Relaxed surfaces of MgFe6Ge6 (P6/mmm)

Miller indices refer to the conventional cell with roughly a = 5.1 Å, c = 8.0 Å. A slab's termination, or an adsorbate's site, needn't be the most stable one. Unless it was free, the lattice is the bulk crystal's, which may come from another functional.

A (0001) slab (24 Fe, 24 Ge and 4 Mg atoms), relaxed in r2SCAN:
52
Lattice="5.0649 0 0 0 8.7727 0 0 0 30.5183" pbc="T T F"
Ge 0 5.892 7.075
Ge 2.532 7.267 7.075
Ge 0 0.081 8.448
Ge 2.532 4.305 8.448
Fe 2.532 0.008 9.142
Fe 0 4.379 9.142
Fe 1.266 2.193 9.215
Fe 3.799 2.193 9.215
Fe 1.266 6.58 9.2
Fe 3.799 6.58 9.2
Ge 2.532 1.438 11.194
Ge 0 2.948 11.194
Mg 2.532 4.39 11.204
Ge 0 5.868 11.218
Ge 2.532 7.291 11.218
Mg 0 8.769 11.204
Fe 1.266 2.193 13.213
Fe 3.799 2.193 13.213
Fe 0 4.388 13.222
Fe 1.266 6.58 13.245
Fe 3.799 6.58 13.245
Fe 2.532 8.771 13.222
Ge 0 0.003 13.972
Ge 2.532 4.384 13.972
Ge 2.532 1.46 15.252
Ge 0 2.927 15.252
Ge 0 5.846 15.267
Ge 2.532 7.313 15.267
Ge 2.532 4.389 16.546
Ge 0 8.77 16.546
Fe 2.532 0.002 17.296
Fe 1.266 2.193 17.273
Fe 3.799 2.193 17.273
Fe 0 4.385 17.296
Fe 1.266 6.58 17.305
Fe 3.799 6.58 17.305
Mg 0 0.003 19.313
Ge 2.532 1.482 19.3
Ge 0 2.904 19.3
Mg 2.532 4.383 19.313
Ge 0 5.825 19.325
Ge 2.532 7.334 19.325
Fe 1.266 2.193 21.319
Fe 3.799 2.193 21.319
Fe 1.266 6.58 21.304
Fe 3.799 6.58 21.304
Fe 0 4.394 21.376
Fe 2.532 8.765 21.376
Ge 2.532 4.467 22.07
Ge 0 8.692 22.07
Ge 2.532 1.506 23.444
Ge 0 2.881 23.444

A (0001) slab (12 Fe, 12 Ge and 2 Mg atoms, net moment 0.4 μB), relaxed in r2SCAN with the first 10 atoms held:
26
Lattice="5.0649 0 0 -2.5325 4.3863 0 0 0 29.2282" pbc="T T F"
Fe 2.532 0 13.225
Fe -1.266 2.193 13.225
Fe 1.266 2.193 13.225
Ge 0 0 13.969
Ge 2.532 1.462 15.259
Ge 0 2.924 15.259
Ge 0 0 16.549
Fe 2.532 0 17.293
Fe -1.266 2.193 17.293
Fe 1.266 2.193 17.293
Ge 2.532 1.462 7.016
Ge 0 2.924 7.016
Ge 0 0 8.492
Fe 2.532 0 9.168
Fe -1.266 2.193 9.168
Fe 1.266 2.193 9.168
Mg 0 0 11.244
Ge 2.532 1.462 11.205
Ge 0 2.924 11.205
Mg 0 0 19.283
Ge 2.532 1.462 19.316
Ge 0 2.924 19.316
Fe 2.532 0 21.306
Fe -1.266 2.193 21.306
Fe 1.266 2.193 21.306
Ge 0 0 22.023

A (10-10) slab (18 Fe, 18 Ge and 3 Mg atoms), relaxed in r2SCAN with the first 13 atoms held:
39
Lattice="5.0649 0 0 0 8.0991 0 0 0 26.0169" pbc="T T F"
Mg 2.532 0 11.546
Fe 0 2.015 11.546
Ge 2.532 2.76 11.546
Ge 2.532 5.34 11.546
Fe 0 6.084 11.546
Ge 0 0 13.008
Ge 0 4.05 13.008
Fe 1.266 2.015 13.74
Fe 3.799 2.015 13.74
Fe 1.266 6.084 13.74
Fe 3.799 6.084 13.74
Ge 2.532 0 14.471
Ge 2.532 4.05 14.471
Ge 0 2.731 7.097
Ge 0 5.371 7.096
Mg 0 0.001 7.219
Fe 2.532 2.052 7.273
Fe 2.532 6.049 7.272
Ge 2.532 0 8.518
Ge 2.532 4.05 8.558
Fe 1.27 2.013 9.377
Fe 3.795 2.013 9.377
Fe 1.27 6.087 9.377
Fe 3.795 6.087 9.377
Ge 0 4.05 9.995
Ge 0 0 10.103
Mg 0 0 15.93
Fe 2.532 2.026 15.941
Ge 0 2.787 15.889
Ge 0 5.312 15.889
Fe 2.532 6.073 15.941
Ge 2.532 0 17.677
Ge 2.532 4.05 17.803
Fe 1.205 2.021 18.023
Fe 3.86 2.021 18.023
Fe 1.205 6.078 18.023
Fe 3.86 6.078 18.023
Ge 0 0 18.771
Ge 0 4.05 18.806

A (10-11) slab (36 Fe, 36 Ge and 6 Mg atoms), relaxed in r2SCAN:
78
Lattice="9.5524 0 0 -2.6855 9.7673 0 0 0 25.891" pbc="T T F"
Mg 6.693 9.729 7.354
Ge 3.38 3.565 7.781
Ge 2.125 8.464 7.784
Fe 6.543 0.435 8.231
Ge 8.211 2.353 8.231
Fe 1.052 2.879 8.218
Fe 5.734 2.907 8.211
Fe 5.065 5.323 8.215
Ge 6.915 7.074 8.247
Fe -0.285 7.836 8.212
Fe 4.495 7.855 8.223
Ge 0.785 5.462 8.405
Ge 2.222 0.617 8.451
Ge 4.469 1.2 9.55
Ge 3.055 6.121 9.509
Ge 6.956 4.548 9.566
Ge 5.531 9.393 9.823
Fe 0.334 1.42 10.101
Fe -0.316 3.82 10.071
Fe 4.514 3.871 10.088
Fe -0.998 6.33 10.062
Fe -1.665 8.719 10.093
Fe 3.157 8.742 10.118
Ge 2.1 3.214 10.365
Ge 0.767 8.08 10.37
Mg 6.85 1.933 10.888
Mg 5.462 6.711 10.887
Ge 2.089 0.574 11.635
Ge 0.745 5.458 11.637
Fe 3.811 2.351 11.964
Fe 3.131 4.813 11.987
Fe 7.903 4.804 11.963
Fe 2.466 7.225 11.994
Fe 1.788 9.698 11.972
Fe 6.575 9.684 12.022
Ge -0.353 2.531 12.342
Ge 5.522 4.146 12.31
Ge -1.715 7.406 12.326
Ge 4.168 9.024 12.345
Ge 5.539 1.524 13.546
Ge 0.507 8.017 13.549
Ge 1.87 3.142 13.566
Ge 4.185 6.402 13.581
Fe 3.132 0.865 13.869
Fe 7.919 0.85 13.919
Fe 7.241 3.323 13.898
Fe 1.804 5.744 13.929
Fe 6.576 5.736 13.904
Fe 5.896 8.197 13.927
Ge 0.751 0.207 14.256
Ge -0.59 5.09 14.254
Mg 4.244 3.837 15.004
Mg 2.856 8.616 15.003
Ge -0.612 2.468 15.522
Ge -1.946 7.334 15.527
Fe 1.819 1.829 15.799
Fe 6.55 1.806 15.773
Fe 1.152 4.219 15.83
Fe 0.47 6.728 15.82
Fe 5.193 6.677 15.803
Fe -0.18 9.128 15.79
Ge 4.176 1.155 16.069
Ge 2.75 6 16.326
Ge 5.238 9.348 16.341
Ge 6.651 4.428 16.382
Ge 0.618 0.164 17.44
Ge -0.63 5.086 17.486
Ge 2.792 3.474 17.645
Fe 5.849 0.346 17.661
Fe 0.439 2.712 17.679
Fe 5.212 2.694 17.669
Fe 4.642 5.226 17.676
Fe 3.972 7.641 17.68
Fe -0.898 7.669 17.674
Ge 1.496 8.196 17.659
Ge 7.582 2.084 18.107
Ge 6.327 6.984 18.11
Mg 3.013 0.82 18.538

A (20-21) slab (30 Fe, 30 Ge and 5 Mg atoms, net moment 0.2 μB), relaxed in r2SCAN with the first 26 atoms held:
65
Lattice="5.0649 0 0 2.5325 16.7816 0 0 0 24.5518" pbc="T T F"
Ge 2.532 7.435 10.688
Ge 5.065 12.972 10.673
Fe 1.266 5.299 10.867
Fe 3.799 5.299 10.867
Fe 2.532 13.69 10.867
Ge 5.065 3.144 11.041
Mg 5.065 15.635 11.394
Ge 2.532 11.344 11.747
Fe 5.065 0.799 11.921
Fe 3.799 9.19 11.921
Fe 6.331 9.19 11.921
Ge 2.532 1.517 12.115
Ge 5.065 7.053 12.099
Ge 2.532 4.007 12.79
Ge 2.532 15.253 12.805
Fe 5.065 4.726 12.984
Fe 3.799 13.116 12.984
Fe 6.331 13.116 12.984
Ge 5.065 10.962 13.158
Mg 2.532 6.671 13.511
Ge 5.065 2.38 13.864
Fe 1.266 0.226 14.038
Fe 3.799 0.226 14.038
Fe 5.065 8.617 14.038
Ge 2.532 9.335 14.232
Ge 5.065 14.871 14.216
Mg 2.532 16.693 7.359
Ge 5.065 12.389 7.553
Fe 2.532 1.84 7.815
Ge 5.065 2.571 7.829
Ge 2.532 8.148 7.811
Fe 3.843 10.205 7.837
Fe 6.287 10.205 7.837
Ge 5.065 16.288 8.32
Ge 5.065 5.061 8.554
Ge 2.532 12.155 8.645
Fe 2.532 5.913 8.795
Fe 3.806 14.241 8.778
Fe 6.324 14.241 8.778
Mg 5.065 7.788 8.999
Ge 2.532 3.561 9.49
Fe 1.275 1.339 9.84
Fe 3.79 1.339 9.84
Fe 2.532 9.809 9.856
Ge 2.532 15.984 10.02
Ge 5.065 10.466 10.06
Ge 2.532 11.855 14.847
Fe 1.287 4.167 15.043
Fe 3.778 4.167 15.043
Fe 5.065 12.508 15.05
Ge 5.065 6.265 15.146
Ge 2.532 1.961 15.381
Mg 2.532 14.585 15.934
Fe 1.309 8.124 16.083
Fe 3.755 8.124 16.083
Fe 5.065 16.411 16.105
Ge 5.065 0.565 16.341
Ge 5.065 10.178 16.251
Ge 2.532 5.983 16.424
Ge 5.065 3.102 17.078
Fe 2.532 3.671 17.079
Fe 3.762 12.135 17.072
Fe 6.368 12.135 17.072
Ge 5.065 14.191 17.1
Ge 2.532 9.961 17.329

A (10-10) slab (36 Fe, 36 Ge and 6 Mg atoms, net moment 0.5 μB), relaxed in r2SCAN:
78
Lattice="5.0649 0 0 0 16.1983 0 0 0 27.479" pbc="T T F"
Ge 0 2.787 7.162
Ge 0 5.455 7.171
Fe 2.532 1.995 7.34
Fe 2.532 6.06 7.318
Mg 0 0.095 7.412
Ge 2.532 16.07 8.423
Ge 2.532 8.149 8.514
Ge 2.532 4.016 8.602
Ge 2.532 12.169 8.617
Fe 1.276 1.98 9.445
Fe 3.789 1.98 9.445
Fe 1.286 6.061 9.412
Fe 3.778 6.061 9.412
Fe 1.32 10.126 9.419
Fe 3.745 10.126 9.419
Fe 1.273 14.221 9.387
Fe 3.791 14.221 9.387
Ge 0 12.157 9.587
Ge 0 8.111 9.811
Ge 0 4.032 10.014
Ge 0 16.182 10.181
Mg 2.532 8.106 11.423
Fe 0 6.095 11.545
Fe 0 10.124 11.507
Ge 2.532 10.886 11.549
Ge 2.532 13.42 11.536
Mg 2.532 16.186 11.509
Fe 0 2.032 11.602
Ge 2.532 2.759 11.588
Ge 2.532 5.334 11.565
Fe 0 14.143 11.567
Ge 0 4.049 13.016
Ge 0 8.102 12.963
Ge 0 12.14 12.951
Ge 0 0 13.061
Fe 1.267 6.078 13.73
Fe 3.798 6.078 13.73
Fe 1.264 10.118 13.705
Fe 3.801 10.118 13.705
Fe 1.266 14.178 13.749
Fe 3.799 14.178 13.749
Fe 1.268 2.019 13.774
Fe 3.797 2.019 13.774
Ge 2.532 8.099 14.418
Ge 2.532 0.003 14.516
Ge 2.532 4.041 14.528
Ge 2.532 12.148 14.463
Ge 0 2.787 15.93
Ge 0 5.321 15.943
Fe 2.532 6.044 15.912
Fe 2.532 10.131 15.877
Ge 0 10.858 15.891
Ge 0 13.433 15.914
Fe 2.532 14.194 15.934
Fe 2.532 2.025 15.972
Mg 0 8.087 15.97
Mg 0 0.007 16.056
Ge 2.532 8.083 17.298
Ge 2.532 12.131 17.465
Ge 2.532 0.012 17.668
Ge 2.532 4.057 17.892
Fe 1.257 10.079 18.034
Fe 3.808 10.079 18.034
Fe 1.213 2.027 18.06
Fe 3.852 2.027 18.06
Fe 1.259 6.122 18.092
Fe 3.806 6.122 18.092
Fe 1.246 14.16 18.067
Fe 3.819 14.16 18.067
Ge 0 4.07 18.862
Ge 0 12.115 18.877
Ge 0 0.05 18.965
Ge 0 7.971 19.056
Mg 2.532 8.194 20.067
Fe 0 10.094 20.139
Fe 0 14.159 20.161
Ge 2.532 10.887 20.317
Ge 2.532 13.554 20.308
